Relaxed crystal structures

CeNF (P4/nmm), relaxed in r2SCAN:
{"group": "P4/nmm", "origin": 2, "cell": {"a": 3.922, "c": 5.708}, "sites": [["Ce", "2c", 0.25, 0.25, 0.206], ["N", "2a", 0.75, 0.25, 0], ["F", "2b", 0.75, 0.25, 0.5]]}

LuOF (I41md), relaxed in r2SCAN:
{"group": "I4_1md", "cell": {"a": 4.194, "c": 11.155}, "sites": [["Lu", "4a", 0, 0, 0], ["O", "4a", 0, 0, 0.19], ["F", "4a", 0, 0, 0.7852]]}

LuOF (Imma), relaxed in r2SCAN:
{"group": "Imma", "cell": {"a": 4.204, "b": 4.202, "c": 11.18}, "sites": [["Lu", "4e", 0, 0.25, 0.3874], ["O", "4e", 0, 0.25, 0.5778], ["F", "4e", 0, 0.25, 0.1759]]}

SrClF (I41md), relaxed in r2SCAN:
{"group": "I4_1md", "cell": {"a": 4.194, "c": 14.188}, "sites": [["Cl", "4a", 0, 0, 0], ["Sr", "4a", 0, 0, 0.5856], ["F", "4a", 0, 0, 0.4183]]}
